Relaxed structures from a DFT study of the N vacancy at the threading edge (a-type) dislocation in AlN (P63mc)

They can include metastable forms and reference structures, such as a clean host or a free molecule. Learned potentials proposed many of the starting structures, and made any amorphous part.

The defect in the dipole's cell (Al340N339, charge +1), relaxed in r2SCAN:
679
Lattice="26.4386 0 -0.0002 1.6211 26.9622 -0.0001 0 0 9.9566" pbc="T T T"
Al 23.367 19.008 0.072
Al 24.362 21.996 0.075
N 6.084 8.872 1.838
N 8.93 9.114 1.816
N 7.435 11.678 1.848
N 22.157 16.201 1.847
N 20.946 19.036 1.838
N 18.979 0.143 1.904
N 22.233 0.15 1.901
N 15.687 0.281 1.901
N 25.542 0.289 1.897
N 2.424 0.466 1.896
N 12.37 0.468 1.898
N 5.748 0.644 1.899
N 9.047 0.694 1.903
N 20.616 2.803 1.894
N 23.839 2.842 1.894
N 17.402 2.852 1.897
N 0.672 2.971 1.893
N 14.143 2.993 1.899
N 3.984 3.152 1.896
N 10.819 3.206 1.892
N 7.36 3.378 1.906
N 19.065 5.498 1.889
N 22.212 5.482 1.888
N 25.38 5.55 1.889
N 15.923 5.594 1.891
N 2.141 5.702 1.891
N 12.765 5.764 1.883
N 5.375 5.943 1.897
N 8.555 6.44 1.885
N 20.654 8.179 1.88
N 23.704 8.203 1.879
N 17.616 8.254 1.882
N 26.732 8.328 1.877
N 14.612 8.407 1.883
N 3.255 8.547 1.871
N 11.66 8.591 1.874
N 19.178 10.927 1.873
N 22.159 10.882 1.871
N 25.134 10.978 1.871
N 16.229 11.09 1.877
N 1.621 11.202 1.873
N 13.304 11.285 1.876
N 4.512 11.47 1.863
N 10.455 11.602 1.857
N 20.678 13.583 1.864
N 23.627 13.605 1.862
N 17.762 13.766 1.873
N 26.529 13.859 1.873
N 14.847 13.978 1.877
N 2.998 14.109 1.872
N 11.946 14.213 1.87
N 5.944 14.295 1.865
N 8.957 14.323 1.865
N 19.293 16.414 1.864
N 25.008 16.476 1.866
N 16.393 16.662 1.878
N 1.47 16.756 1.876
N 4.434 16.934 1.873
N 13.462 16.862 1.877
N 7.449 17.009 1.873
N 10.473 16.983 1.874
N 18.061 19.316 1.88
N 26.228 19.371 1.877
N 15.08 19.505 1.883
N 2.822 19.553 1.881
N 12.046 19.633 1.882
N 5.894 19.662 1.881
N 8.976 19.689 1.881
N 20.204 21.839 1.895
N 24.212 21.835 1.884
N 16.962 22.057 1.894
N 27.45 22.088 1.895
N 13.763 22.232 1.892
N 4.225 22.252 1.89
N 7.415 22.339 1.889
N 10.587 22.33 1.89
N 22.214 24.382 1.919
N 18.859 24.54 1.908
N 25.587 24.567 1.904
N 15.538 24.745 1.899
N 2.478 24.762 1.897
N 5.766 24.923 1.895
N 12.255 24.931 1.897
N 9.019 24.998 1.896
Al 24.879 18.252 2.441
Al 19.001 1.96 2.477
Al 22.232 1.965 2.476
Al 15.745 2.081 2.479
Al 25.503 2.088 2.475
Al 12.456 2.246 2.484
Al 2.367 2.259 2.474
Al 5.709 2.454 2.473
Al 9.056 2.523 2.477
Al 20.634 4.605 2.477
Al 23.81 4.642 2.476
Al 17.471 4.655 2.478
Al 0.58 4.764 2.475
Al 14.311 4.786 2.484
Al 3.825 4.943 2.473
Al 7.164 5.206 2.467
Al 19.113 7.294 2.478
Al 22.187 7.277 2.477
Al 25.259 7.344 2.478
Al 16.063 7.393 2.482
Al 1.86 7.49 2.478
Al 13.054 7.555 2.489
Al 4.817 7.705 2.475
Al 10.065 7.83 2.489
Al 7.589 8.051 2.451
Al 17.657 10.045 2.478
Al 20.657 9.964 2.477
Al 23.674 9.988 2.476
Al 26.664 10.117 2.476
Al 14.7 10.207 2.478
Al 3.159 10.341 2.471
Al 11.764 10.413 2.47
Al 6.04 10.628 2.467
Al 8.924 10.799 2.465
Al 22.159 12.65 2.474
Al 19.172 12.702 2.476
Al 25.144 12.752 2.475
Al 16.239 12.884 2.475
Al 1.621 12.993 2.473
Al 13.32 13.09 2.472
Al 4.526 13.246 2.471
Al 7.455 13.42 2.473
Al 10.426 13.355 2.474
Al 20.669 15.334 2.478
Al 23.653 15.349 2.476
Al 17.765 15.55 2.474
Al 26.543 15.641 2.479
Al 14.86 15.777 2.474
Al 3.008 15.893 2.474
Al 11.935 15.989 2.476
Al 5.961 16.062 2.474
Al 8.955 16.091 2.475
Al 22.264 17.918 2.452
Al 19.389 18.175 2.467
Al 1.377 18.539 2.476
Al 16.495 18.455 2.477
Al 13.522 18.648 2.476
Al 4.392 18.713 2.474
Al 7.443 18.787 2.474
Al 10.496 18.764 2.475
Al 18.457 21.076 2.477
Al 25.889 21.138 2.462
Al 2.671 21.332 2.472
Al 15.299 21.284 2.474
Al 5.845 21.446 2.473
Al 12.144 21.418 2.473
Al 8.997 21.473 2.473
Al 20.474 23.635 2.482
Al 23.949 23.613 2.463
Al 17.133 23.842 2.477
Al 27.309 23.876 2.471
Al 4.163 24.04 2.473
Al 13.85 24.023 2.474
Al 7.407 24.131 2.473
Al 10.62 24.123 2.474
Al 22.228 26.234 2.477
Al 18.92 26.348 2.478
Al 25.538 26.373 2.472
Al 15.607 26.536 2.478
Al 2.426 26.554 2.474
Al 5.742 26.721 2.473
Al 12.285 26.735 2.474
Al 9.025 26.804 2.473
Al 11.283 4.861 2.575
Al 21.448 20.663 2.561
N 7.542 8.019 4.312
N 6.039 10.612 4.34
N 8.918 10.778 4.319
N 7.459 13.405 4.345
N 20.657 15.315 4.349
N 22.166 17.888 4.309
N 19.336 18.144 4.334
N 24.89 18.318 4.339
N 19.001 1.973 4.387
N 22.233 1.983 4.385
N 15.745 2.099 4.387
N 25.504 2.117 4.381
N 2.365 2.287 4.383
N 12.447 2.282 4.389
N 5.71 2.481 4.391
N 9.062 2.552 4.397
N 20.634 4.613 4.378
N 17.473 4.661 4.38
N 23.808 4.655 4.377
N 0.573 4.78 4.376
N 14.306 4.799 4.381
N 3.812 4.957 4.379
N 11.161 4.967 4.357
N 7.149 5.211 4.388
N 19.114 7.291 4.371
N 22.185 7.277 4.369
N 25.253 7.342 4.367
N 16.068 7.383 4.371
N 1.842 7.48 4.363
N 13.071 7.534 4.367
N 4.782 7.68 4.355
N 10.097 7.739 4.362
N 17.651 10.031 4.365
N 20.656 9.958 4.364
N 23.677 9.983 4.363
N 26.669 10.106 4.362
N 14.694 10.187 4.366
N 3.162 10.323 4.36
N 11.758 10.381 4.366
N 22.163 12.646 4.358
N 19.161 12.686 4.359
N 25.156 12.745 4.359
N 16.224 12.861 4.363
N 1.63 12.983 4.363
N 13.305 13.066 4.366
N 4.536 13.231 4.355
N 10.413 13.336 4.351
N 23.665 15.355 4.35
N 17.747 15.523 4.358
N 26.534 15.649 4.367
N 14.847 15.756 4.367
N 3.013 15.88 4.363
N 11.924 15.973 4.362
N 5.965 16.052 4.358
N 8.952 16.081 4.359
N 16.484 18.438 4.368
N 1.383 18.537 4.368
N 13.519 18.638 4.37
N 4.394 18.709 4.369
N 7.443 18.785 4.368
N 10.495 18.76 4.369
N 21.69 20.593 4.404
N 18.537 21.066 4.406
N 25.916 21.153 4.381
N 2.668 21.342 4.382
N 15.326 21.288 4.389
N 12.153 21.424 4.381
N 5.843 21.455 4.378
N 8.999 21.481 4.378
N 20.505 23.614 4.408
N 23.967 23.693 4.381
N 17.149 23.852 4.394
N 27.309 23.905 4.389
N 13.856 24.041 4.388
N 4.161 24.062 4.385
N 7.408 24.149 4.383
N 10.622 24.138 4.384
N 22.229 26.249 4.396
N 18.926 26.359 4.394
N 25.544 26.418 4.383
N 2.427 26.586 4.385
N 15.609 26.56 4.39
N 5.744 26.747 4.386
N 9.027 26.826 4.388
N 12.285 26.759 4.39
Al 12.744 5.763 4.943
Al 5.353 5.954 4.942
Al 8.519 6.513 4.924
Al 6.078 8.85 4.948
Al 8.915 9.064 4.935
Al 18.976 0.173 4.966
Al 22.238 0.188 4.965
Al 15.684 0.307 4.966
Al 25.554 0.336 4.964
Al 2.431 0.502 4.963
Al 12.368 0.5 4.963
Al 5.751 0.672 4.961
Al 9.045 0.716 4.961
Al 20.617 2.824 4.963
Al 17.402 2.872 4.963
Al 23.843 2.868 4.961
Al 0.674 3.002 4.959
Al 14.143 3.015 4.957
Al 3.982 3.18 4.957
Al 10.821 3.263 4.95
Al 7.356 3.403 4.955
Al 19.067 5.506 4.962
Al 22.212 5.493 4.961
Al 15.925 5.598 4.96
Al 25.377 5.562 4.958
Al 2.131 5.713 4.953
Al 17.614 8.246 4.965
Al 20.653 8.176 4.964
Al 23.704 8.2 4.963
Al 26.731 8.32 4.962
Al 14.611 8.394 4.965
Al 3.248 8.529 4.96
Al 11.647 8.559 4.959
Al 19.169 10.91 4.966
Al 22.161 10.871 4.966
Al 25.143 10.965 4.965
Al 16.215 11.067 4.965
Al 1.633 11.184 4.962
Al 13.289 11.259 4.962
Al 4.526 11.45 4.958
Al 10.433 11.569 4.959
Al 7.442 11.651 4.955
Al 20.668 13.558 4.967
Al 23.638 13.594 4.968
Al 17.741 13.735 4.964
Al 26.542 13.844 4.964
Al 14.828 13.95 4.964
Al 3.017 14.086 4.962
Al 11.926 14.187 4.964
Al 5.957 14.275 4.961
Al 8.953 14.306 4.959
Al 22.149 16.179 4.96
Al 19.264 16.371 4.965
Al 25 16.494 4.965
Al 16.373 16.633 4.966
Al 1.486 16.738 4.969
Al 13.446 16.841 4.967
Al 4.445 16.918 4.966
Al 7.452 16.998 4.964
Al 10.466 16.97 4.965
Al 20.829 18.951 4.978
Al 23.349 19.066 5.033
Al 18.034 19.285 4.975
Al 26.272 19.373 4.977
Al 2.839 19.549 4.971
Al 15.072 19.491 4.972
Al 12.043 19.627 4.968
Al 5.9 19.661 4.967
Al 8.977 19.687 4.966
Al 20.285 21.816 5.015
Al 16.984 22.065 4.98
Al 27.487 22.127 4.98
Al 13.768 22.242 4.97
Al 4.235 22.27 4.969
Al 10.589 22.34 4.966
Al 7.419 22.351 4.966
Al 22.221 24.431 4.974
Al 18.862 24.56 4.974
Al 25.624 24.652 4.974
Al 2.492 24.803 4.969
Al 15.538 24.769 4.97
Al 5.773 24.949 4.965
Al 9.021 25.016 4.964
Al 12.253 24.951 4.966
Al 24.434 22.058 5.086
N 3.254 8.549 6.85
N 6.084 8.872 6.816
N 8.93 9.114 6.795
N 22.159 10.885 6.85
N 25.132 10.984 6.85
N 4.512 11.471 6.841
N 10.455 11.602 6.836
N 7.434 11.677 6.826
N 20.673 13.577 6.841
N 23.625 13.62 6.842
N 2.997 14.11 6.849
N 11.945 14.212 6.848
N 5.943 14.294 6.843
N 8.956 14.322 6.843
N 22.141 16.204 6.817
N 19.265 16.392 6.844
N 20.789 18.98 6.834
N 18.981 0.144 6.881
N 22.236 0.157 6.88
N 15.692 0.274 6.88
N 25.548 0.3 6.875
N 2.427 0.469 6.874
N 12.373 0.465 6.876
N 5.748 0.645 6.877
N 9.048 0.693 6.882
N 20.616 2.805 6.873
N 23.84 2.845 6.872
N 17.402 2.852 6.875
N 0.674 2.975 6.872
N 14.144 2.99 6.878
N 3.985 3.154 6.874
N 10.82 3.205 6.87
N 7.361 3.378 6.884
N 19.065 5.498 6.867
N 22.212 5.484 6.866
N 15.923 5.593 6.869
N 25.38 5.552 6.867
N 2.142 5.705 6.87
N 12.766 5.763 6.861
N 5.376 5.944 6.876
N 8.555 6.44 6.863
N 20.654 8.18 6.858
N 23.704 8.205 6.857
N 17.616 8.253 6.86
N 26.731 8.33 6.856
N 14.611 8.406 6.861
N 11.66 8.589 6.853
N 19.177 10.924 6.851
N 16.227 11.086 6.855
N 1.618 11.208 6.852
N 13.303 11.284 6.854
N 17.754 13.756 6.851
N 26.521 13.876 6.852
N 14.844 13.975 6.855
N 24.985 16.544 6.853
N 16.381 16.657 6.857
N 1.472 16.761 6.854
N 4.434 16.934 6.852
N 13.456 16.862 6.855
N 7.448 17.009 6.851
N 10.471 16.983 6.852
N 23.35 19.194 6.872
N 18.008 19.307 6.857
N 26.279 19.39 6.855
N 15.06 19.506 6.859
N 2.839 19.557 6.859
N 12.04 19.634 6.859
N 5.898 19.663 6.859
N 8.976 19.689 6.859
N 20.328 21.778 6.915
N 24.284 21.932 6.87
N 16.993 22.046 6.882
N 27.468 22.102 6.875
N 13.77 22.231 6.872
N 4.231 22.255 6.869
N 7.417 22.34 6.868
N 10.589 22.331 6.869
N 22.232 24.396 6.895
N 18.879 24.519 6.889
N 25.605 24.603 6.882
N 15.546 24.739 6.879
N 2.484 24.77 6.875
N 5.768 24.925 6.873
N 12.258 24.93 6.876
N 9.02 24.998 6.874
Al 7.164 5.206 7.446
Al 7.589 8.051 7.429
Al 3.156 10.344 7.449
Al 11.763 10.412 7.448
Al 6.04 10.628 7.445
Al 8.924 10.799 7.443
Al 4.525 13.246 7.45
Al 23.646 15.376 7.449
Al 26.524 15.668 7.447
Al 22.141 17.908 7.449
Al 21.766 20.504 7.426
Al 18.524 21.045 7.447
Al 25.905 21.152 7.44
Al 15.313 21.281 7.45
Al 19 1.96 7.455
Al 22.232 1.969 7.454
Al 15.747 2.077 7.457
Al 25.505 2.095 7.454
Al 12.457 2.244 7.462
Al 2.368 2.261 7.453
Al 5.709 2.455 7.451
Al 9.056 2.523 7.455
Al 20.633 4.606 7.455
Al 23.81 4.644 7.454
Al 17.471 4.655 7.457
Al 0.581 4.767 7.454
Al 14.312 4.784 7.462
Al 3.825 4.945 7.451
Al 19.113 7.294 7.457
Al 22.187 7.278 7.455
Al 25.259 7.345 7.456
Al 16.063 7.392 7.46
Al 1.86 7.492 7.457
Al 13.054 7.553 7.467
Al 4.817 7.706 7.453
Al 10.064 7.829 7.468
Al 17.656 10.043 7.456
Al 20.658 9.965 7.454
Al 23.674 9.99 7.454
Al 26.662 10.121 7.454
Al 14.698 10.205 7.457
Al 19.169 12.698 7.454
Al 22.159 12.655 7.452
Al 25.14 12.762 7.452
Al 16.234 12.878 7.454
Al 1.615 13.002 7.45
Al 13.317 13.088 7.45
Al 7.454 13.42 7.451
Al 10.425 13.355 7.453
Al 20.657 15.327 7.45
Al 17.748 15.535 7.454
Al 14.852 15.774 7.453
Al 3.006 15.893 7.453
Al 11.931 15.988 7.454
Al 5.96 16.061 7.453
Al 8.954 16.09 7.453
Al 19.309 18.153 7.46
Al 24.888 18.343 7.457
Al 1.394 18.545 7.454
Al 16.464 18.453 7.457
Al 13.511 18.648 7.455
Al 4.4 18.713 7.453
Al 7.445 18.787 7.452
Al 10.493 18.764 7.453
Al 2.678 21.335 7.451
Al 5.848 21.447 7.451
Al 12.147 21.418 7.451
Al 8.999 21.474 7.451
Al 20.515 23.598 7.459
Al 23.973 23.656 7.454
Al 17.147 23.831 7.456
Al 27.315 23.887 7.45
Al 4.165 24.042 7.452
Al 13.854 24.021 7.453
Al 7.408 24.132 7.451
Al 10.621 24.123 7.452
Al 22.23 26.239 7.455
Al 18.929 26.336 7.455
Al 25.546 26.392 7.455
Al 15.611 26.532 7.456
Al 2.429 26.56 7.453
Al 5.743 26.722 7.451
Al 12.286 26.734 7.453
Al 9.026 26.804 7.451
Al 11.284 4.859 7.554
N 11.162 4.967 9.335
N 19.114 7.29 9.349
N 22.185 7.276 9.347
N 25.253 7.342 9.345
N 16.068 7.382 9.349
N 1.842 7.479 9.341
N 13.071 7.534 9.346
N 4.782 7.68 9.333
N 10.097 7.739 9.34
N 7.542 8.019 9.29
N 17.65 10.03 9.344
N 20.656 9.957 9.342
N 23.677 9.981 9.341
N 26.67 10.104 9.34
N 14.694 10.187 9.345
N 3.163 10.322 9.338
N 11.758 10.381 9.344
N 6.04 10.612 9.319
N 8.918 10.778 9.298
N 22.162 12.642 9.335
N 19.16 12.683 9.338
N 25.158 12.741 9.336
N 16.224 12.861 9.343
N 1.633 12.979 9.34
N 13.305 13.066 9.344
N 4.537 13.23 9.334
N 10.413 13.336 9.329
N 7.459 13.405 9.324
N 20.655 15.306 9.325
N 23.664 15.345 9.324
N 17.748 15.524 9.34
N 26.543 15.639 9.335
N 14.848 15.756 9.346
N 3.015 15.879 9.342
N 11.924 15.973 9.341
N 5.966 16.052 9.337
N 8.952 16.081 9.337
N 22.16 17.857 9.312
N 19.342 18.146 9.339
N 24.915 18.288 9.348
N 4.396 18.709 9.348
N 7.444 18.786 9.347
N 10.495 18.76 9.348
N 19.001 1.973 9.365
N 22.233 1.982 9.364
N 15.745 2.099 9.365
N 25.503 2.114 9.361
N 2.365 2.286 9.362
N 12.447 2.281 9.367
N 5.71 2.481 9.369
N 9.062 2.552 9.376
N 20.634 4.613 9.356
N 17.473 4.661 9.358
N 23.808 4.654 9.355
N 0.573 4.779 9.355
N 14.306 4.799 9.359
N 3.812 4.956 9.357
N 7.149 5.211 9.366
N 16.487 18.439 9.352
N 1.389 18.535 9.351
N 13.52 18.638 9.351
N 21.781 20.588 9.373
N 18.552 21.059 9.373
N 25.906 21.145 9.364
N 2.665 21.341 9.362
N 15.329 21.286 9.365
N 12.154 21.424 9.359
N 5.842 21.455 9.357
N 9 21.481 9.356
N 20.512 23.618 9.383
N 23.961 23.682 9.38
N 17.152 23.852 9.372
N 27.307 23.903 9.369
N 13.857 24.04 9.366
N 4.16 24.062 9.364
N 7.408 24.149 9.362
N 10.622 24.138 9.362
N 22.23 26.249 9.376
N 18.928 26.359 9.37
N 25.543 26.41 9.368
N 2.426 26.584 9.364
N 15.61 26.559 9.367
N 5.744 26.747 9.365
N 9.027 26.826 9.366
N 12.286 26.759 9.368
Al 18.976 0.172 9.944
Al 22.237 0.185 9.944
Al 15.685 0.307 9.943
Al 25.552 0.331 9.943
Al 2.43 0.501 9.941
Al 12.368 0.5 9.941
Al 5.75 0.671 9.939
Al 9.045 0.715 9.939
Al 20.617 2.823 9.942
Al 17.401 2.872 9.941
Al 23.843 2.867 9.94
Al 0.674 3 9.938
Al 14.143 3.015 9.935
Al 3.982 3.18 9.936
Al 10.821 3.263 9.928
Al 7.356 3.402 9.933
Al 19.067 5.505 9.941
Al 22.212 5.492 9.94
Al 15.925 5.598 9.938
Al 25.377 5.561 9.937
Al 2.131 5.712 9.931
Al 12.744 5.763 9.921
Al 5.353 5.954 9.92
Al 8.519 6.512 9.903
Al 17.614 8.245 9.943
Al 20.653 8.175 9.942
Al 23.704 8.199 9.941
Al 26.731 8.319 9.94
Al 14.611 8.394 9.944
Al 3.249 8.528 9.938
Al 11.647 8.559 9.937
Al 6.078 8.849 9.926
Al 8.915 9.064 9.913
Al 19.169 10.908 9.944
Al 22.161 10.869 9.944
Al 25.145 10.962 9.943
Al 16.216 11.067 9.943
Al 1.634 11.181 9.939
Al 13.289 11.259 9.941
Al 4.526 11.449 9.936
Al 10.433 11.569 9.937
Al 7.442 11.651 9.933
Al 20.667 13.553 9.945
Al 23.639 13.586 9.942
Al 17.742 13.735 9.944
Al 26.546 13.838 9.939
Al 14.828 13.95 9.942
Al 3.018 14.085 9.94
Al 11.926 14.187 9.942
Al 5.958 14.275 9.939
Al 8.953 14.306 9.938
Al 22.148 16.156 9.948
Al 19.271 16.371 9.944
Al 25.01 16.467 9.937
Al 16.375 16.633 9.945
Al 1.486 16.734 9.945
Al 13.447 16.841 9.946
Al 4.446 16.918 9.944
Al 7.453 16.998 9.942
Al 10.467 16.97 9.943
Al 20.858 18.983 9.909
Al 2.84 19.549 9.95
Al 12.044 19.627 9.947
Al 5.901 19.661 9.946
Al 8.978 19.687 9.945
Al 20.305 21.807 9.921
Al 16.99 22.063 9.943
Al 13.769 22.242 9.946
Al 4.233 22.27 9.947
Al 10.589 22.34 9.944
Al 7.419 22.351 9.944
Al 18.864 24.56 9.947
Al 2.489 24.8 9.946
Al 15.539 24.769 9.946
Al 5.772 24.949 9.943
Al 9.021 25.016 9.942
Al 12.253 24.951 9.943
Al 18.04 19.291 9.951
Al 26.276 19.369 9.953
Al 15.074 19.492 9.951
Al 27.475 22.123 9.954
Al 22.217 24.43 9.953
Al 25.616 24.633 9.953
